Relaxed structures: Fm-3m CaF2(111) on C2/c Ta2O5(110)

6 cells of CaF2(111) on 2 of Ta2O5(110), with [10-1] along [1-12]; the film is strained by +0.9% and −5.0% in the plane and +2.3% along its normal. The learned potential PET-MAD placed the film on the substrate, for up to three pairs of terminations. DFT then relaxed up to 6 Å on each side of the interface, with the rest of the substrate held and the rest of the film rigid, and the same atoms of each slab alone.

The interface (36 Ca, 72 F, 80 O and 32 Ta atoms), relaxed in r2SCAN+rVV10:
220
Lattice="3.9259 6.6548 0 -7.0959 6.6548 0 0 0 50.4" pbc="T T F"
O -4.446 6.513 6.846
O 1.065 6.514 6.846
O -3.42 3.45 6.979
O -5.005 10.105 6.979
Ta -4.952 8.278 7.493
Ta 0.559 8.278 7.493
O -0.37 3.926 7.9
O -1.955 10.581 7.9
O 0.434 1.407 7.999
O -1.151 8.062 7.999
Ta -4.222 5.003 8.089
Ta 1.289 5.003 8.089
O -2.66 5.627 8.937
O 2.851 5.627 8.937
O -3.758 8.418 8.857
O 1.752 8.418 8.857
Ta -0.527 2.69 9.322
Ta -2.112 9.345 9.322
O -5.375 5.959 9.413
O 0.136 5.959 9.413
O 1.294 3.523 9.749
O -0.291 10.177 9.749
O -1.499 3.858 10.483
Ta -1.422 6.007 10.457
O -3.084 10.512 10.483
Ta -3.007 12.662 10.457
O -0.115 1.186 10.56
O -1.7 7.841 10.56
Ta -3.314 3.437 11.526
O -4.534 8.22 11.48
O 0.977 8.22 11.48
Ta -4.899 10.092 11.526
O -3.206 5.546 11.579
O 2.304 5.546 11.579
O -5.976 5.787 12.259
O -0.465 5.787 12.259
O 0.659 3.413 12.519
O -0.926 10.068 12.519
Ta -4.188 6.854 12.744
Ta 1.323 6.854 12.744
O -2.096 3.611 13.028
O -3.681 10.266 13.028
O -2.659 7.561 13.497
O 2.852 7.561 13.497
Ta -0.567 4.319 13.78
Ta -2.152 10.973 13.78
O -5.414 7.76 14.006
O 0.097 7.76 14.006
O -4.29 5.385 14.266
O 1.221 5.385 14.266
O -1.535 5.638 14.914
O -3.12 12.293 14.914
Ta 0.153 1.094 15.038
Ta -1.432 7.749 15.038
O -0.207 2.971 15.087
O -1.792 9.626 15.087
O -2.963 3.305 15.944
O -4.548 9.96 15.944
Ta -3.323 5.182 15.993
Ta 2.188 5.182 15.993
O -3.22 7.293 16.118
O 2.291 7.293 16.118
O -5.976 7.546 16.766
O -0.465 7.546 16.766
O -4.852 5.171 17.026
O 0.659 5.171 17.026
Ta -4.187 8.612 17.251
Ta 1.323 8.612 17.251
O -2.096 5.37 17.535
O -3.681 12.025 17.535
O -1.074 2.665 18.004
O -2.659 9.319 18.004
Ta -6.078 6.077 18.287
Ta -0.568 6.077 18.287
O 1.682 2.863 18.512
O 0.097 9.518 18.512
O -4.29 7.144 18.773
O 1.221 7.144 18.773
O 0.033 0.737 19.434
O -1.536 7.39 19.442
Ta 0.141 2.858 19.508
Ta -1.439 9.509 19.526
O -0.225 4.73 19.585
O -1.794 11.381 19.575
O 2.478 5.069 20.444
O -3.012 5.068 20.543
Ta -3.293 6.911 20.548
Ta 2.204 6.9 20.529
O -1.662 2.433 20.584
O -3.241 9.063 20.559
O 1.045 2.694 21.258
O -0.534 9.413 21.305
O -4.858 6.926 21.585
O 0.639 6.975 21.562
Ta -4.259 10.224 21.72
Ta -2.629 3.563 21.773
O -0.517 0.596 22.064
O -2.083 7.239 22.076
O -2.632 11.115 22.281
O -1.029 4.411 22.428
Ta -0.495 7.841 22.904
Ta -6.025 7.85 22.87
O 1.761 4.784 22.967
O -4.364 8.97 23.129
O -3.677 4.796 23.165
O 1.126 8.966 23.204
Ta -1.448 11.188 23.673
Ta 0.183 4.528 23.805
O 0.366 2.631 24.106
O -1.384 9.294 24.083
O -5.855 6.413 24.163
O -0.226 6.453 24.196
F -1.354 4.468 25.434
F 1.503 4.666 25.607
F -1.61 11.22 25.758
F -3.635 7.931 25.851
F -0.255 1.229 26.155
F 0.15 8.047 26.264
Ca -5.478 9.045 26.48
Ca -1.778 9 26.511
Ca -1.93 2.493 26.617
Ca -3.674 5.847 26.624
Ca -3.44 12.431 26.659
Ca 0.006 5.879 26.789
F -3.611 10.248 27.294
F -3.663 3.754 27.372
F -0.079 3.633 27.514
F -5.473 6.772 27.458
F -1.879 6.806 27.461
F 1.888 6.712 27.572
F -5.344 9.01 28.946
F -1.681 9.065 28.893
F -1.941 2.371 28.972
F -3.642 5.748 29.042
F -3.361 12.335 29.025
F -0.003 5.746 29.1
Ca -3.737 3.523 29.787
Ca -0.059 3.497 29.822
Ca -5.453 6.835 29.828
Ca -3.494 10.152 29.785
Ca 1.904 6.833 29.857
Ca -1.793 6.855 29.86
F -0.162 1.307 30.648
F -1.881 4.617 30.646
F 1.809 4.611 30.638
F 0.075 7.992 30.642
F -1.62 11.261 30.642
F -3.585 7.987 30.651
F -0.028 3.464 32.2
F -5.413 6.791 32.2
F -1.739 6.791 32.2
F 1.935 6.791 32.2
F -3.45 10.119 32.2
F 0.224 10.118 32.2
Ca -0.129 1.264 33.022
Ca -1.84 4.591 33.022
Ca 1.834 4.591 33.022
Ca -3.551 7.919 33.022
Ca 0.123 7.919 33.022
Ca -1.588 11.246 33.022
F -1.941 2.392 33.844
F -3.652 5.719 33.844
F 0.022 5.719 33.844
F -5.363 9.047 33.844
F -1.689 9.047 33.844
F -3.4 12.374 33.844
F -0.112 1.245 35.406
F -1.823 4.573 35.406
F 1.851 4.573 35.406
F -3.534 7.9 35.406
F 0.14 7.9 35.406
F -1.571 11.228 35.406
Ca -1.924 2.373 36.229
Ca -3.635 5.7 36.229
Ca 0.039 5.701 36.229
Ca -5.346 9.028 36.229
Ca -1.672 9.028 36.229
Ca -3.383 12.355 36.229
F -0.062 3.501 37.051
F -5.447 6.828 37.051
F -1.773 6.828 37.051
F 1.901 6.828 37.051
F -3.484 10.156 37.051
F 0.19 10.156 37.051
F -1.885 2.334 38.61
F -3.596 5.661 38.61
F 0.078 5.661 38.61
F -5.307 8.989 38.61
F -1.633 8.989 38.61
F -3.344 12.316 38.61
Ca -0.021 3.456 39.44
Ca -5.406 6.784 39.44
Ca -1.732 6.784 39.44
Ca 1.942 6.784 39.44
Ca -3.443 10.111 39.44
Ca 0.231 10.111 39.44
F -0.117 1.253 40.26
F -1.828 4.581 40.26
F 1.846 4.581 40.26
F -3.539 7.908 40.26
F 0.135 7.908 40.26
F -1.576 11.236 40.26
F 0.02 3.413 41.8
F -5.365 6.74 41.8
F -1.691 6.74 41.8
F 1.983 6.74 41.8
F -3.402 10.068 41.8
F 0.272 10.068 41.8
Ca -0.08 1.208 42.629
Ca -1.791 4.536 42.629
Ca 1.883 4.536 42.629
Ca -3.502 7.863 42.629
Ca 0.172 7.863 42.629
Ca -1.539 11.191 42.629
F -1.879 2.322 43.482
F -3.589 5.65 43.482
F 0.084 5.65 43.482
F -5.3 8.977 43.482
F -1.627 8.977 43.482
F -3.338 12.305 43.482

The strained slab of Fm-3m CaF2(111) alone (36 Ca and 72 F atoms), relaxed in r2SCAN+rVV10:
108
Lattice="3.9259 6.6548 0 -7.0959 6.6548 0 0 0 30.72" pbc="T T F"
F -0.159 1.306 6.528
F -1.87 4.634 6.528
F 1.804 4.634 6.529
F -3.581 7.961 6.528
F 0.093 7.961 6.528
F -1.618 11.289 6.528
Ca -1.96 2.415 7.369
Ca -3.671 5.743 7.369
Ca 0.003 5.743 7.369
Ca -5.382 9.07 7.37
Ca -1.708 9.071 7.369
Ca -3.419 12.398 7.37
F -3.77 3.542 8.194
F -0.096 3.542 8.195
F -5.481 6.87 8.195
F -1.807 6.87 8.194
F 1.867 6.87 8.195
F -3.518 10.197 8.195
F -1.925 2.375 9.733
F -3.636 5.703 9.732
F 0.038 5.703 9.732
F -5.346 9.03 9.732
F -1.673 9.03 9.732
F -3.384 12.357 9.732
Ca -0.059 3.498 10.557
Ca -5.444 6.826 10.557
Ca -1.77 6.826 10.557
Ca 1.904 6.826 10.557
Ca -3.481 10.153 10.557
Ca 0.193 10.153 10.557
F -0.156 1.294 11.378
F -1.867 4.622 11.378
F 1.807 4.622 11.378
F -3.578 7.949 11.378
F 0.096 7.949 11.378
F -1.615 11.277 11.378
F -0.02 3.454 12.934
F -5.405 6.781 12.934
F -1.731 6.781 12.934
F 1.943 6.781 12.934
F -3.442 10.108 12.934
F 0.232 10.108 12.934
Ca -0.121 1.254 13.756
Ca -1.832 4.581 13.756
Ca 1.842 4.581 13.756
Ca -3.543 7.909 13.756
Ca 0.131 7.909 13.756
Ca -1.58 11.236 13.756
F -1.933 2.382 14.578
F -3.644 5.709 14.578
F 0.03 5.709 14.578
F -5.355 9.037 14.578
F -1.681 9.037 14.578
F -3.392 12.364 14.578
F -0.104 1.235 16.14
F -1.815 4.563 16.14
F 1.859 4.563 16.14
F -3.526 7.89 16.14
F 0.148 7.89 16.14
F -1.563 11.218 16.14
Ca -1.916 2.363 16.963
Ca -3.627 5.691 16.963
Ca 0.047 5.691 16.963
Ca -5.338 9.018 16.963
Ca -1.664 9.018 16.963
Ca -3.375 12.345 16.963
F -0.054 3.491 17.784
F -5.439 6.818 17.784
F -1.765 6.818 17.784
F 1.909 6.818 17.784
F -3.476 10.146 17.784
F 0.198 10.146 17.784
F -1.877 2.324 19.344
F -3.588 5.651 19.344
F 0.086 5.651 19.344
F -5.299 8.979 19.344
F -1.625 8.979 19.344
F -3.336 12.306 19.344
Ca -0.013 3.446 20.174
Ca -5.398 6.774 20.174
Ca -1.724 6.774 20.174
Ca 1.95 6.774 20.174
Ca -3.435 10.101 20.174
Ca 0.239 10.101 20.174
F -0.109 1.243 20.994
F -1.82 4.571 20.994
F 1.854 4.571 20.994
F -3.531 7.898 20.994
F 0.143 7.898 20.994
F -1.568 11.226 20.994
F 0.028 3.403 22.533
F -5.357 6.73 22.533
F -1.683 6.73 22.533
F 1.991 6.73 22.533
F -3.394 10.057 22.533
F 0.28 10.057 22.533
Ca -0.072 1.198 23.363
Ca -1.783 4.526 23.363
Ca 1.891 4.526 23.363
Ca -3.494 7.853 23.363
Ca 0.18 7.853 23.363
Ca -1.531 11.181 23.363
F -1.87 2.312 24.216
F -3.581 5.64 24.216
F 0.093 5.64 24.216
F -5.292 8.967 24.216
F -1.619 8.967 24.216
F -3.329 12.294 24.216
